Relaxed structures from a DFT study of a single Mo adatom at a close-packed step, with Zn in every second site of its edge, of Mo(110)

They can include metastable forms and reference structures, such as a clean host or a free molecule. Learned potentials proposed many of the starting structures, and made any amorphous part.

A clean slab (Mo78Zn2), relaxed in r2SCAN+rVV10 with the first 40 atoms held:
80
Lattice="10.8887 0 0 0 11.7612 0 0 0 24.7" pbc="T T F"
Mo 0.907 3.36 2
Mo 3.63 3.36 2
Mo 6.352 3.36 2
Mo 9.074 3.36 2
Mo 1.815 0.84 2.485
Mo 4.537 0.84 2.485
Mo 7.259 0.84 2.485
Mo 9.981 0.84 2.485
Mo 0 10.081 2.97
Mo 2.722 10.081 2.97
Mo 5.444 10.081 2.97
Mo 8.166 10.081 2.97
Mo 0.907 7.561 3.455
Mo 3.63 7.561 3.455
Mo 6.352 7.561 3.455
Mo 9.074 7.561 3.455
Mo 1.815 5.04 3.94
Mo 4.537 5.04 3.94
Mo 7.259 5.04 3.94
Mo 9.981 5.04 3.94
Mo 0 2.52 4.425
Mo 2.722 2.52 4.425
Mo 5.444 2.52 4.425
Mo 8.166 2.52 4.425
Mo 0.907 0 4.91
Mo 3.63 0 4.91
Mo 6.352 0 4.91
Mo 9.074 0 4.91
Mo 1.815 9.241 5.395
Mo 4.537 9.241 5.395
Mo 7.259 9.241 5.395
Mo 9.981 9.241 5.395
Mo 0 6.721 5.88
Mo 2.722 6.721 5.88
Mo 5.444 6.721 5.88
Mo 8.166 6.721 5.88
Mo 0.907 4.2 6.365
Mo 3.63 4.2 6.365
Mo 6.352 4.2 6.365
Mo 9.074 4.2 6.365
Mo 1.802 1.653 6.867
Mo 4.519 1.655 6.867
Mo 7.246 1.653 6.867
Mo 9.964 1.655 6.867
Mo 2.686 10.911 7.368
Mo 5.418 10.905 7.361
Mo 8.13 10.911 7.368
Mo 10.863 10.905 7.361
Mo 0.888 8.387 7.83
Mo 3.606 8.395 7.832
Mo 6.333 8.387 7.83
Mo 9.05 8.395 7.832
Mo 1.801 5.879 8.31
Mo 4.513 5.88 8.313
Mo 7.245 5.879 8.31
Mo 9.957 5.88 8.313
Mo 0.006 3.367 8.742
Mo 5.45 3.367 8.742
Mo 2.76 3.333 8.814
Mo 8.204 3.333 8.814
Mo 3.601 0.793 9.303
Mo 9.045 0.793 9.303
Mo 0.868 0.86 9.324
Mo 6.312 0.86 9.324
Mo 1.829 10.083 9.696
Mo 4.552 10.055 9.689
Mo 7.274 10.083 9.696
Mo 9.996 10.055 9.689
Mo 2.707 7.533 10.168
Mo 8.151 7.533 10.168
Mo 0.005 7.557 10.159
Mo 5.449 7.557 10.159
Mo 0.879 4.972 10.594
Mo 6.323 4.972 10.594
Mo 3.618 5.082 10.608
Mo 9.062 5.082 10.608
Mo 1.906 2.589 10.975
Mo 7.35 2.589 10.975
Zn 4.62 2.546 11.139
Zn 10.065 2.546 11.139

A clean slab (Mo78Zn2), relaxed in PBEsol with the first 40 atoms held:
80
Lattice="10.8412 0 0 0 11.7099 0 0 0 24.5923" pbc="T T F"
Mo 0.903 3.346 1.991
Mo 3.614 3.346 1.991
Mo 6.324 3.346 1.991
Mo 9.034 3.346 1.991
Mo 1.807 0.836 2.474
Mo 4.517 0.836 2.474
Mo 7.228 0.836 2.474
Mo 9.938 0.836 2.474
Mo 0 10.037 2.957
Mo 2.71 10.037 2.957
Mo 5.421 10.037 2.957
Mo 8.131 10.037 2.957
Mo 0.903 7.528 3.44
Mo 3.614 7.528 3.44
Mo 6.324 7.528 3.44
Mo 9.034 7.528 3.44
Mo 1.807 5.018 3.923
Mo 4.517 5.018 3.923
Mo 7.228 5.018 3.923
Mo 9.938 5.018 3.923
Mo 0 2.509 4.406
Mo 2.71 2.509 4.406
Mo 5.421 2.509 4.406
Mo 8.131 2.509 4.406
Mo 0.903 0 4.889
Mo 3.614 0 4.889
Mo 6.324 0 4.889
Mo 9.034 0 4.889
Mo 1.807 9.201 5.372
Mo 4.517 9.201 5.372
Mo 7.228 9.201 5.372
Mo 9.938 9.201 5.372
Mo 0 6.691 5.855
Mo 2.71 6.691 5.855
Mo 5.421 6.691 5.855
Mo 8.131 6.691 5.855
Mo 0.903 4.182 6.337
Mo 3.614 4.182 6.337
Mo 6.324 4.182 6.337
Mo 9.034 4.182 6.337
Mo 1.794 1.648 6.835
Mo 4.5 1.65 6.835
Mo 7.215 1.648 6.835
Mo 9.92 1.65 6.835
Mo 2.676 10.866 7.33
Mo 5.397 10.862 7.327
Mo 8.097 10.866 7.33
Mo 10.818 10.862 7.327
Mo 0.886 8.354 7.793
Mo 3.592 8.361 7.796
Mo 6.306 8.354 7.793
Mo 9.013 8.361 7.796
Mo 1.793 5.853 8.272
Mo 4.495 5.855 8.273
Mo 7.214 5.853 8.272
Mo 9.916 5.855 8.273
Mo 0.005 3.348 8.702
Mo 5.426 3.348 8.702
Mo 2.746 3.319 8.764
Mo 8.167 3.319 8.764
Mo 3.585 0.788 9.255
Mo 9.006 0.788 9.255
Mo 0.868 0.854 9.281
Mo 6.288 0.854 9.281
Mo 1.817 10.035 9.65
Mo 4.531 10.011 9.641
Mo 7.237 10.035 9.65
Mo 9.951 10.011 9.641
Mo 0.003 7.52 10.111
Mo 2.697 7.504 10.117
Mo 5.424 7.52 10.111
Mo 8.118 7.504 10.117
Mo 0.879 4.956 10.542
Mo 6.3 4.956 10.542
Mo 3.607 5.059 10.553
Mo 9.028 5.059 10.553
Mo 1.906 2.581 10.916
Mo 7.326 2.581 10.916
Zn 4.611 2.529 11.102
Zn 10.031 2.529 11.102

A clean slab (Mo78Zn2), relaxed in RPBE with the first 40 atoms held:
80
Lattice="10.9981 0 0 0 11.8794 0 0 0 24.9482" pbc="T T F"
Mo 0.916 3.394 2.02
Mo 3.666 3.394 2.02
Mo 6.415 3.394 2.02
Mo 9.165 3.394 2.02
Mo 1.833 0.849 2.51
Mo 4.583 0.849 2.51
Mo 7.332 0.849 2.51
Mo 10.082 0.849 2.51
Mo 0 10.182 3
Mo 2.75 10.182 3
Mo 5.499 10.182 3
Mo 8.249 10.182 3
Mo 0.916 7.637 3.49
Mo 3.666 7.637 3.49
Mo 6.415 7.637 3.49
Mo 9.165 7.637 3.49
Mo 1.833 5.091 3.98
Mo 4.583 5.091 3.98
Mo 7.332 5.091 3.98
Mo 10.082 5.091 3.98
Mo 0 2.546 4.47
Mo 2.75 2.546 4.47
Mo 5.499 2.546 4.47
Mo 8.249 2.546 4.47
Mo 0.916 0 4.959
Mo 3.666 0 4.959
Mo 6.415 0 4.959
Mo 9.165 0 4.959
Mo 1.833 9.334 5.449
Mo 4.583 9.334 5.449
Mo 7.332 9.334 5.449
Mo 10.082 9.334 5.449
Mo 0 6.788 5.939
Mo 2.75 6.788 5.939
Mo 5.499 6.788 5.939
Mo 8.249 6.788 5.939
Mo 0.916 4.243 6.429
Mo 3.666 4.243 6.429
Mo 6.415 4.243 6.429
Mo 9.165 4.243 6.429
Mo 1.817 1.671 6.934
Mo 4.563 1.673 6.936
Mo 7.317 1.671 6.934
Mo 10.062 1.673 6.936
Mo 2.711 11.023 7.441
Mo 5.471 11.016 7.433
Mo 8.21 11.023 7.441
Mo 10.971 11.016 7.433
Mo 0.898 8.473 7.91
Mo 3.642 8.48 7.912
Mo 6.397 8.473 7.91
Mo 9.142 8.48 7.912
Mo 1.82 5.938 8.395
Mo 4.56 5.939 8.397
Mo 7.319 5.938 8.395
Mo 10.059 5.939 8.397
Mo 0.006 3.399 8.836
Mo 5.505 3.399 8.836
Mo 2.788 3.368 8.899
Mo 8.287 3.368 8.899
Mo 3.641 0.803 9.385
Mo 9.14 0.803 9.385
Mo 0.883 0.871 9.413
Mo 6.382 0.871 9.413
Mo 1.844 10.186 9.785
Mo 4.596 10.159 9.777
Mo 7.343 10.186 9.785
Mo 10.095 10.159 9.777
Mo 0.007 7.634 10.254
Mo 2.738 7.609 10.261
Mo 5.506 7.634 10.254
Mo 8.237 7.609 10.261
Mo 0.893 5.025 10.693
Mo 6.392 5.025 10.693
Mo 3.665 5.133 10.706
Mo 9.164 5.133 10.706
Mo 1.944 2.613 11.076
Mo 7.443 2.613 11.076
Zn 4.689 2.546 11.314
Zn 10.188 2.546 11.314
